Relaxed surfaces of Nb4InC3 (P63/mmc)

Miller indices refer to the conventional cell with roughly a = 3.2 Å, c = 24.9 Å. A slab's termination, or an adsorbate's site, needn't be the most stable one. Unless it was free, the lattice is the bulk crystal's, which may come from another functional.

A (10-12) slab (24 C, 8 In and 32 Nb atoms), relaxed in r2SCAN:
64
Lattice="3.1634 0 0 0 25.5476 0 0 0 29.784" pbc="T T F"
Nb 0 20.551 7.69
In 0 17.701 8.436
C 1.582 21.601 8.524
Nb 1.582 15.257 9.287
C 0 13.924 9.648
Nb 0 22.515 9.891
Nb 1.582 19.963 10.1
Nb 1.582 12.524 10.48
C 0 11.041 10.899
C 1.582 23.683 10.876
C 0 20.907 11.283
In 1.582 17.322 11.371
Nb 1.582 9.683 11.634
Nb 0 14.762 11.777
C 0 8.091 12.01
Nb 0 24.627 12.096
C 1.582 13.399 12.416
Nb 1.582 21.96 12.444
Nb 1.582 6.832 12.656
In 0 4.199 12.825
Nb 0 19.431 12.869
Nb 0 11.971 13.045
C 1.582 0.364 13.07
C 1.582 10.436 13.547
C 0 23.162 13.533
C 1.582 20.337 14.023
Nb 0 1.319 14.108
Nb 0 8.936 14.205
In 0 16.716 14.218
Nb 1.582 14.134 14.44
C 1.582 7.447 14.676
Nb 1.582 24.267 14.749
Nb 0 21.54 15.035
C 0 12.813 15.108
Nb 0 6.125 15.344
In 1.582 3.543 15.566
Nb 1.582 11.323 15.579
Nb 1.582 18.941 15.676
C 0 25.47 15.761
C 0 9.823 16.237
C 1.582 22.645 16.251
Nb 1.582 8.288 16.739
C 0 19.895 16.714
Nb 1.582 0.829 16.915
In 1.582 16.06 16.959
Nb 0 13.427 17.128
Nb 0 23.847 17.34
C 0 6.86 17.368
Nb 1.582 21.18 17.688
C 1.582 12.169 17.774
Nb 1.582 5.497 18.007
Nb 0 10.576 18.15
In 0 2.937 18.413
C 1.582 24.9 18.501
C 1.582 9.219 18.885
C 0 22.124 18.908
Nb 0 7.735 19.304
Nb 0 0.297 19.684
Nb 1.582 23.292 19.893
C 1.582 6.335 20.136
Nb 0 5.003 20.497
In 1.582 2.559 21.348
C 0 24.206 21.26
Nb 1.582 25.256 22.094

A (0001) slab (6 C, 2 In and 8 Nb atoms), relaxed in r2SCAN with the first 9 atoms held:
16
Lattice="3.1634 0 0 -1.5817 2.7396 0 0 0 37.2823" pbc="T T F"
Nb 0 1.826 12.512
C 1.582 0.913 13.802
Nb 0 0 14.965
In 0 1.826 17.416
Nb 0 0 19.867
C 1.582 0.913 21.029
Nb 0 1.826 22.319
C 0 0 23.654
Nb 1.582 0.913 24.989
Nb 0 0 7.413
C 0 1.826 8.533
Nb 1.582 0.913 9.852
C 0 0 11.188
C 0 1.826 26.28
Nb 0 0 27.438
In 1.582 0.913 29.936

A (10-11) slab (24 C, 8 In and 32 Nb atoms), relaxed in r2SCAN with the first 40 atoms held:
64
Lattice="3.1634 0 0 1.5817 25.1031 0 0 0 30.3982" pbc="T T F"
In 1.582 18.105 11.661
C 3.163 11.804 11.888
Nb 1.582 22.979 12.196
Nb 3.163 15.569 12.302
C 3.163 1.812 12.629
Nb 1.582 10.377 12.65
Nb 3.163 20.441 12.837
C 1.582 14.313 13.082
C 3.163 24.206 13.25
C 3.163 8.996 13.417
Nb 1.582 2.868 13.663
Nb 3.163 12.932 13.849
C 1.582 21.498 13.871
Nb 1.582 7.74 14.198
Nb 3.163 0.33 14.303
In 3.163 17.806 14.385
C 1.582 11.505 14.611
In 3.163 5.204 14.838
Nb 3.163 22.68 14.92
Nb 1.582 15.27 15.025
C 1.582 1.513 15.352
Nb 3.163 10.078 15.374
Nb 1.582 20.142 15.56
C 3.163 14.014 15.806
C 1.582 23.907 15.973
C 1.582 8.697 16.141
Nb 3.163 2.569 16.386
Nb 1.582 12.633 16.573
C 3.163 21.199 16.594
Nb 3.163 7.441 16.921
Nb 1.582 0.031 17.027
In 1.582 17.507 17.108
C 3.163 11.206 17.335
In 1.582 4.905 17.562
Nb 1.582 22.381 17.643
Nb 3.163 14.971 17.748
C 3.163 1.214 18.075
Nb 1.582 9.779 18.097
C 1.582 13.715 18.529
C 3.163 23.608 18.696
Nb 3.163 21.064 7.681
C 1.582 22.218 8.38
In 3.163 18.233 8.757
Nb 3.163 23.275 9.64
Nb 1.582 15.819 9.775
Nb 1.582 20.703 10.084
C 3.163 14.524 10.273
C 1.582 24.549 10.523
C 3.163 21.794 11.155
Nb 1.582 13.221 11.267
Nb 1.582 0.488 11.687
C 3.163 8.421 18.863
Nb 1.582 2.293 19.108
Nb 3.163 12.211 19.168
Nb 1.582 7.132 19.637
Nb 1.582 24.872 19.62
C 1.582 10.941 20.084
In 3.163 4.614 20.28
Nb 3.163 9.499 20.691
C 1.582 0.847 20.872
Nb 3.163 2.024 21.627
C 1.582 8.167 21.673
Nb 3.163 6.854 22.149
In 1.582 4.311 23.048

A (10-13) slab (24 C, 8 In and 32 Nb atoms), relaxed in r2SCAN with the first 25 atoms held:
64
Lattice="3.1634 0 0 1.5817 26.2718 0 0 0 27.6583" pbc="T T F"
C 3.163 11.486 11.664
Nb 1.582 9.976 12.128
Nb 3.163 25.584 12.462
C 3.163 8.422 12.578
Nb 3.163 20.147 12.594
Nb 1.582 22.969 12.562
Nb 1.582 17.532 12.694
Nb 1.582 6.868 13.028
C 3.163 5.358 13.492
In 1.582 14.633 13.662
Nb 3.163 12.019 13.763
C 3.163 23.908 13.833
C 3.163 18.351 13.925
C 1.582 21.129 13.879
Nb 1.582 3.968 13.995
In 3.163 1.354 14.096
C 1.582 10.629 14.267
Nb 3.163 9.119 14.73
Nb 1.582 24.727 15.064
C 1.582 7.565 15.18
Nb 1.582 19.29 15.196
Nb 3.163 22.112 15.164
Nb 3.163 16.675 15.296
Nb 3.163 6.011 15.63
C 1.582 4.501 16.094
Nb 1.582 19.33 7.529
Nb 3.163 21.927 7.654
In 1.582 16.336 8.248
C 3.163 20.034 8.707
C 1.582 22.891 8.658
Nb 3.163 13.695 8.751
C 1.582 12.315 8.958
Nb 3.163 10.812 9.652
C 1.582 9.277 9.941
Nb 1.582 20.988 10.014
Nb 3.163 18.361 10.098
Nb 3.163 23.717 10.09
Nb 3.163 7.845 10.565
C 1.582 6.226 10.817
In 3.163 15.548 11.016
Nb 1.582 12.907 11.157
C 1.582 24.831 11.209
C 1.582 19.198 11.324
C 3.163 21.997 11.277
In 1.582 2.29 11.366
Nb 3.163 4.917 11.385
C 1.582 17.444 16.262
Nb 1.582 11.067 16.377
In 3.163 13.643 16.39
C 1.582 23.044 16.433
C 3.163 20.3 16.466
Nb 3.163 3.083 16.608
In 1.582 0.432 16.767
C 3.163 9.759 16.936
Nb 1.582 8.143 17.192
Nb 1.582 21.281 17.607
Nb 3.163 23.889 17.705
C 3.163 6.721 17.816
Nb 1.582 5.188 18.103
C 3.163 3.701 18.805
Nb 1.582 2.329 19.023
C 3.163 22.063 19.064
In 1.582 26.013 19.564
Nb 1.582 23.027 20.001

A (10-18) slab (30 C, 10 In and 40 Nb atoms), relaxed in r2SCAN:
80
Lattice="3.1634 0 0 0 33.2116 0 0 0 25.0385" pbc="T T F"
In 1.582 22.348 7.386
C 0 0.499 7.465
Nb 1.582 8.501 8.02
C 0 9.882 8.011
Nb 1.582 25.18 8.011
Nb 0 31.723 8.171
Nb 1.582 11.487 8.445
C 0 13.009 8.445
Nb 1.582 1.024 8.582
C 0 29.638 8.578
C 0 16.157 8.713
In 1.582 4.232 8.817
Nb 1.582 14.525 8.789
Nb 1.582 17.503 9.042
Nb 0 27.634 9.096
In 0 20.127 9.411
C 0 25.312 9.358
C 1.582 32.21 9.495
Nb 0 6.569 9.939
Nb 0 23.177 9.924
C 1.582 8.035 10.08
Nb 1.582 30.006 10.123
Nb 0 9.583 10.321
C 1.582 11.223 10.505
C 1.582 27.836 10.538
Nb 0 12.797 10.771
C 1.582 14.364 10.897
Nb 1.582 25.636 10.918
In 0 2.33 11.005
Nb 0 15.877 10.977
Nb 0 32.469 10.975
C 1.582 23.427 11.36
C 0 30.436 11.672
In 1.582 18.326 11.823
Nb 1.582 21.313 11.893
Nb 1.582 4.71 12.017
C 0 6.183 12.044
Nb 0 28.18 12.128
Nb 1.582 7.771 12.292
C 0 9.374 12.519
C 0 25.98 12.519
Nb 1.582 10.977 12.747
Nb 0 23.779 12.91
C 0 12.566 12.995
Nb 1.582 14.038 13.021
Nb 1.582 30.646 13.146
In 1.582 0.422 13.216
C 0 21.524 13.367
C 1.582 28.533 13.679
In 0 16.418 14.034
Nb 0 2.871 14.061
C 1.582 4.384 14.141
Nb 0 19.49 14.063
Nb 1.582 26.324 14.121
Nb 0 5.951 14.267
C 1.582 7.525 14.534
C 1.582 24.124 14.501
Nb 0 9.165 14.717
Nb 1.582 21.954 14.916
C 1.582 10.713 14.959
Nb 0 12.179 15.1
Nb 0 28.783 15.115
C 1.582 19.75 15.543
In 0 31.833 15.628
C 0 26.648 15.681
Nb 0 24.326 15.942
Nb 1.582 1.245 15.996
Nb 1.582 4.223 16.249
In 1.582 14.516 16.221
C 0 2.591 16.326
Nb 1.582 17.725 16.456
C 0 22.322 16.46
C 0 5.74 16.594
Nb 1.582 7.261 16.594
Nb 0 20.237 16.868
C 0 8.867 17.027
Nb 1.582 10.247 17.019
Nb 1.582 26.78 17.027
C 0 18.249 17.573
In 1.582 29.611 17.652

A (1 0 -1 10) slab (36 C, 12 In and 48 Nb atoms), relaxed in r2SCAN:
96
Lattice="3.1634 0 0 0 37.0569 0 0 0 25.9146" pbc="T T F"
Nb 0 6.043 7.503
Nb 1.582 24.587 7.55
C 1.582 7.415 7.637
In 0 1.841 7.747
C 0 33.128 7.846
Nb 0 8.953 8.257
In 0 19.698 8.331
Nb 0 31.081 8.336
C 1.582 10.456 8.425
C 0 28.967 8.531
Nb 0 26.923 8.847
Nb 0 11.915 8.947
C 0 24.628 8.876
Nb 1.582 33.534 9.013
C 1.582 13.539 9.051
Nb 1.582 3.915 9.193
Nb 0 22.471 9.19
C 0 5.357 9.488
Nb 0 14.835 9.522
In 1.582 36.624 9.612
C 1.582 31.425 9.706
Nb 1.582 6.857 9.91
In 1.582 17.389 10.121
Nb 1.582 29.172 10.102
C 0 8.454 10.278
C 1.582 26.986 10.312
Nb 1.582 24.761 10.469
C 1.582 22.509 10.64
Nb 1.582 9.98 10.724
Nb 0 1.822 10.984
C 0 11.517 11.03
Nb 1.582 20.34 10.959
C 1.582 3.281 11.244
Nb 0 31.53 11.204
Nb 1.582 13.003 11.275
Nb 0 4.826 11.644
In 0 34.532 11.587
C 0 29.439 11.694
Nb 0 27.156 11.918
C 1.582 6.387 12.076
C 0 24.926 12.088
Nb 0 22.684 12.212
In 0 15.351 12.352
C 0 20.446 12.417
Nb 0 7.948 12.47
Nb 0 18.291 12.73
Nb 1.582 36.826 12.798
C 1.582 9.503 12.877
C 0 1.224 13.037
Nb 0 10.957 13.117
Nb 1.582 29.492 13.185
Nb 1.582 2.779 13.445
C 1.582 27.338 13.498
In 1.582 32.432 13.562
Nb 1.582 25.099 13.703
C 0 4.34 13.838
C 1.582 22.857 13.827
Nb 1.582 20.627 13.996
C 1.582 18.345 14.22
Nb 1.582 5.901 14.271
In 1.582 13.251 14.328
Nb 0 34.781 14.64
C 0 7.445 14.67
Nb 1.582 16.253 14.711
Nb 1.582 8.904 14.931
C 1.582 36.266 14.885
Nb 0 27.444 14.955
Nb 0 0.747 15.191
C 0 25.274 15.275
Nb 0 23.022 15.446
C 1.582 2.272 15.637
C 0 20.797 15.603
Nb 0 18.611 15.813
In 0 30.394 15.794
Nb 0 3.87 16.005
C 0 16.358 16.208
In 0 11.159 16.303
C 1.582 5.369 16.427
Nb 1.582 32.949 16.392
Nb 0 6.812 16.721
Nb 1.582 25.313 16.724
Nb 0 14.249 16.902
C 0 34.244 16.864
C 1.582 23.155 17.038
Nb 1.582 35.868 16.967
Nb 1.582 20.861 17.068
C 1.582 18.816 17.384
C 0 0.27 17.489
Nb 1.582 16.702 17.579
In 1.582 28.086 17.584
Nb 1.582 1.774 17.658
C 1.582 14.655 18.069
In 1.582 8.885 18.167
C 0 3.312 18.278
Nb 1.582 4.684 18.412
Nb 0 23.196 18.365
